Relaxed structures: P63/mmc Ti2AlN(0001) on P-3m1 CaMg2As2(10-11)

14 cells of Ti2AlN(0001) on 3 of CaMg2As2(10-11), with [5-720] along [1-10-1]; the film is strained by +1.3% and −3.9% in the plane and +0.9% along its normal. The learned potential PET-MAD placed the film on the substrate, for up to three pairs of terminations. DFT then relaxed up to 6 Å on each side of the interface, with the rest of the substrate held and the rest of the film rigid, and the same atoms of each slab alone.

The interface (28 Al, 36 As, 18 Ca, 36 Mg, 28 N and 56 Ti atoms), relaxed in r2SCAN+rVV10:
202
Lattice="-6.5032 -8.031 0 6.5032 -8.031 0 0 0 44.8" pbc="T T F"
Mg -2.169 -12.252 6.773
Mg 2.166 -12.252 6.773
Mg -0.001 -4.221 6.773
As -0.001 -10.919 7.205
As -2.169 -2.888 7.205
As 2.167 -2.888 7.205
Ca -2.168 -8.727 7.572
Ca 2.167 -8.727 7.572
Ca -0.001 -0.696 7.572
As -4.337 -6.639 7.751
As -0.002 -6.639 7.751
As 4.334 -6.639 7.751
Mg -0.001 -13.411 8.568
Mg -2.169 -5.38 8.568
Mg 2.167 -5.38 8.568
Mg -4.336 -10.521 9.824
Mg -0.001 -10.521 9.824
Mg 4.335 -10.521 9.824
As -2.169 -9.185 10.55
As 2.166 -9.185 10.55
As -0.002 -1.154 10.55
Ca -4.336 -7.014 10.833
Ca 0 -7.014 10.833
Ca 4.335 -7.014 10.833
As -0.001 -12.902 11.147
As -2.168 -4.87 11.147
As 2.167 -4.87 11.147
Mg -2.168 -11.585 11.833
Mg 2.168 -11.585 11.833
Mg 0 -3.554 11.833
Mg -2.168 -8.733 13.156
Mg 2.168 -8.733 13.156
Mg 0 -0.702 13.156
As -4.335 -7.425 13.88
As 0 -7.425 13.88
As 4.335 -7.425 13.88
Ca 0 -13.297 14.154
Ca -2.168 -5.266 14.154
Ca 2.168 -5.266 14.154
As -2.168 -11.138 14.428
As 2.168 -11.138 14.428
As 0 -3.107 14.428
Mg -4.335 -9.83 15.152
Mg 0 -9.83 15.152
Mg 4.335 -9.83 15.152
Mg -4.335 -6.978 16.475
Mg 0 -6.978 16.475
Mg 4.335 -6.978 16.475
As 0 -13.7 17.199
As -2.168 -5.669 17.199
As 2.168 -5.669 17.199
Ca -2.168 -11.542 17.473
Ca 2.168 -11.542 17.473
Ca 0 -3.511 17.473
As -4.335 -9.383 17.747
As 0 -9.383 17.747
As 4.335 -9.383 17.747
Mg -2.168 -8.074 18.471
Mg 2.168 -8.074 18.471
Mg 0 -0.043 18.471
Mg 0 -13.254 19.794
Mg -2.168 -5.223 19.794
Mg 2.168 -5.223 19.794
As 2.162 -11.875 20.332
Ca 4.32 -9.855 20.606
As -2.15 -11.955 20.724
Ca -0.026 -9.819 20.699
Ca -4.344 -9.902 20.762
As -0.031 -3.979 20.8
As -0.004 -15.722 21.008
As -2.219 -7.684 21.02
As 2.208 -7.666 21.041
Mg -0.018 -6.451 21.86
Mg -4.395 -6.339 21.899
Mg 4.399 -6.304 21.865
Mg 2.085 -11.5 22.857
Ca -0.285 -0.892 23.636
Ca -2.242 -8.605 23.77
Ca 2.451 -8.389 23.827
Mg -0.31 -4.088 23.995
Mg -1.952 -11.725 24.131
Mg 0.606 -13.234 24.357
Mg -2.987 -5.471 24.365
Mg 2.234 -5.358 24.419
As 4.022 -10.754 24.485
As 0.217 -10.155 24.453
As 1.986 -2.66 24.453
As -0.122 -6.718 24.559
As 4.723 -6.458 24.567
As -4.737 -7.459 24.738
Ti 1.554 -11.147 26.531
Ti 1 -8.268 26.599
Ti 6.188 -7.656 26.637
Ti 0.131 -2.538 26.641
Ti -0.868 -12.861 26.727
Ti -1.281 -10.012 26.676
Ti 3.861 -9.391 26.703
Ti -4.043 -8.891 26.673
Ti -1.754 -7.092 26.685
Ti 0.575 -5.403 26.74
Ti -2.175 -4.232 26.74
Ti 2.911 -3.683 26.714
Ti 3.339 -6.547 26.755
Ti -4.506 -5.953 26.775
N -0.167 -11.322 27.817
N 2.139 -9.602 27.798
N -0.653 -8.454 27.824
N 0.755 -0.989 27.832
N 0.276 -14.182 27.87
N 2.624 -12.435 27.872
N -2.956 -10.186 27.873
N 4.475 -7.867 27.854
N -3.426 -7.317 27.865
N 1.647 -6.747 27.869
N -1.115 -5.582 27.88
N 3.988 -5.019 27.898
N 1.207 -3.85 27.864
N -1.561 -2.688 27.859
Ti 0.911 -12.62 29.019
Ti -1.869 -11.5 29.047
Ti 3.225 -10.911 29.035
Ti 0.459 -9.785 28.99
Ti -2.336 -8.636 29.024
Ti 2.752 -8.074 29.021
Ti -5.125 -7.492 29.032
Ti -0.026 -6.926 29.043
Ti -0.484 -4.027 29.046
Ti 1.838 -2.323 29.04
Ti -0.934 -1.163 29.017
Ti 5.094 -6.349 29.054
Ti -2.802 -5.767 29.06
Ti 2.292 -5.192 29.057
Al -0.783 -12.8 31.284
Al 1.54 -11.079 31.284
Al -1.247 -9.932 31.284
Al 3.863 -9.358 31.284
Al -4.034 -8.785 31.284
Al 1.075 -8.211 31.284
Al 6.185 -7.638 31.284
Al -1.712 -7.064 31.284
Al 3.398 -6.49 31.284
Al -4.499 -5.917 31.284
Al 0.611 -5.343 31.284
Al -2.176 -4.196 31.284
Al 2.933 -3.622 31.284
Al 0.146 -2.475 31.284
Ti 0.915 -12.625 33.502
Ti -1.872 -11.477 33.502
Ti 3.237 -10.904 33.502
Ti 0.45 -9.756 33.502
Ti 5.56 -9.183 33.502
Ti -2.337 -8.609 33.502
Ti 2.773 -8.035 33.502
Ti -5.124 -7.462 33.502
Ti -0.014 -6.888 33.502
Ti 5.095 -6.315 33.502
Ti -2.801 -5.741 33.502
Ti 2.308 -5.167 33.502
Ti -0.479 -4.02 33.502
Ti 1.844 -2.299 33.502
N 0.295 -14.163 34.681
N 2.617 -12.442 34.681
N -0.17 -11.295 34.681
N -2.957 -10.148 34.681
N 2.153 -9.574 34.681
N -0.634 -8.427 34.681
N 4.475 -7.853 34.681
N -3.421 -7.279 34.681
N 1.688 -6.706 34.681
N -1.099 -5.559 34.681
N 4.011 -4.985 34.681
N 1.224 -3.838 34.681
N -1.563 -2.69 34.681
N 0.759 -0.969 34.681
Ti -0.791 -12.835 35.861
Ti 1.532 -11.114 35.861
Ti -1.255 -9.966 35.861
Ti 3.854 -9.393 35.861
Ti -4.042 -8.819 35.861
Ti 1.067 -8.245 35.861
Ti 6.177 -7.672 35.861
Ti -1.72 -7.098 35.861
Ti 3.39 -6.525 35.861
Ti -4.507 -5.951 35.861
Ti 0.603 -5.377 35.861
Ti -2.184 -4.23 35.861
Ti 2.925 -3.656 35.861
Ti 0.138 -2.509 35.861
Al 0.908 -12.665 38.105
Al -1.879 -11.518 38.105
Al 3.231 -10.944 38.105
Al 0.444 -9.797 38.105
Al -2.344 -8.65 38.105
Al 2.766 -8.076 38.105
Al -5.131 -7.503 38.105
Al -0.021 -6.929 38.105
Al 5.089 -6.355 38.105
Al -2.808 -5.782 38.105
Al 2.302 -5.208 38.105
Al -0.486 -4.061 38.105
Al 1.837 -2.34 38.105
Al -0.95 -1.192 38.105

The strained slab of P63/mmc Ti2AlN(0001) alone (28 Al, 28 N and 56 Ti atoms), relaxed in r2SCAN+rVV10:
112
Lattice="-6.5032 -8.031 0 6.5032 -8.031 0 0 0 25.6" pbc="T T F"
Ti -0.844 -12.899 7.101
Ti 1.479 -11.178 7.101
Ti -1.308 -10.031 7.101
Ti 3.801 -9.457 7.102
Ti -4.095 -8.884 7.101
Ti 1.014 -8.31 7.102
Ti 6.124 -7.737 7.102
Ti -1.773 -7.163 7.101
Ti 3.337 -6.589 7.102
Ti -4.56 -6.016 7.101
Ti 0.55 -5.442 7.101
Ti -2.237 -4.295 7.101
Ti 2.872 -3.721 7.102
Ti 0.085 -2.574 7.101
N 0.243 -14.229 8.251
N 2.566 -12.508 8.251
N -0.221 -11.36 8.251
N -3.008 -10.213 8.251
N 2.101 -9.639 8.251
N -0.686 -8.492 8.251
N 4.424 -7.919 8.251
N -3.473 -7.345 8.251
N 1.637 -6.771 8.251
N -1.15 -5.624 8.251
N 3.959 -5.05 8.251
N 1.172 -3.903 8.251
N -1.615 -2.756 8.251
N 0.708 -1.035 8.251
Ti 0.865 -12.692 9.427
Ti -1.923 -11.545 9.427
Ti 3.187 -10.972 9.427
Ti 0.4 -9.824 9.427
Ti 5.51 -9.251 9.427
Ti -2.387 -8.677 9.427
Ti 2.723 -8.103 9.427
Ti -5.174 -7.53 9.427
Ti -0.065 -6.956 9.427
Ti 5.045 -6.382 9.427
Ti -2.852 -5.809 9.427
Ti 2.258 -5.235 9.427
Ti -0.529 -4.088 9.427
Ti 1.794 -2.367 9.427
Al -0.828 -12.851 11.679
Al 1.494 -11.13 11.679
Al -1.293 -9.983 11.679
Al 3.817 -9.409 11.679
Al -4.08 -8.835 11.679
Al 1.03 -8.262 11.679
Al 6.139 -7.688 11.679
Al -1.757 -7.115 11.679
Al 3.352 -6.541 11.679
Al -4.544 -5.967 11.679
Al 0.565 -5.394 11.679
Al -2.222 -4.246 11.679
Al 2.888 -3.673 11.679
Al 0.101 -2.526 11.679
Ti 0.869 -12.675 13.896
Ti -1.918 -11.528 13.896
Ti 3.192 -10.954 13.896
Ti 0.404 -9.807 13.896
Ti 5.514 -9.233 13.896
Ti -2.383 -8.66 13.896
Ti 2.727 -8.086 13.896
Ti -5.17 -7.513 13.896
Ti -0.06 -6.939 13.896
Ti 5.05 -6.365 13.896
Ti -2.847 -5.792 13.896
Ti 2.263 -5.218 13.896
Ti -0.524 -4.071 13.896
Ti 1.798 -2.35 13.896
N 0.249 -14.214 15.075
N 2.572 -12.493 15.075
N -0.215 -11.346 15.075
N -3.002 -10.198 15.075
N 2.107 -9.625 15.075
N -0.68 -8.477 15.075
N 4.43 -7.904 15.075
N -3.467 -7.33 15.075
N 1.643 -6.756 15.075
N -1.145 -5.609 15.075
N 3.965 -5.035 15.075
N 1.178 -3.888 15.075
N -1.609 -2.741 15.075
N 0.714 -1.02 15.075
Ti -0.836 -12.885 16.256
Ti 1.486 -11.164 16.256
Ti -1.301 -10.017 16.256
Ti 3.809 -9.444 16.256
Ti -4.088 -8.87 16.256
Ti 1.022 -8.296 16.256
Ti 6.131 -7.723 16.256
Ti -1.765 -7.149 16.256
Ti 3.344 -6.575 16.256
Ti -4.553 -6.002 16.256
Ti 0.557 -5.428 16.256
Ti -2.23 -4.281 16.256
Ti 2.88 -3.707 16.256
Ti 0.093 -2.56 16.256
Al 0.862 -12.716 18.499
Al -1.925 -11.569 18.499
Al 3.185 -10.995 18.499
Al 0.398 -9.848 18.499
Al -2.389 -8.7 18.499
Al 2.721 -8.127 18.499
Al -5.176 -7.553 18.499
Al -0.067 -6.98 18.499
Al 5.043 -6.406 18.499
Al -2.854 -5.832 18.499
Al 2.256 -5.259 18.499
Al -0.531 -4.111 18.499
Al 1.791 -2.39 18.499
Al -0.996 -1.243 18.499
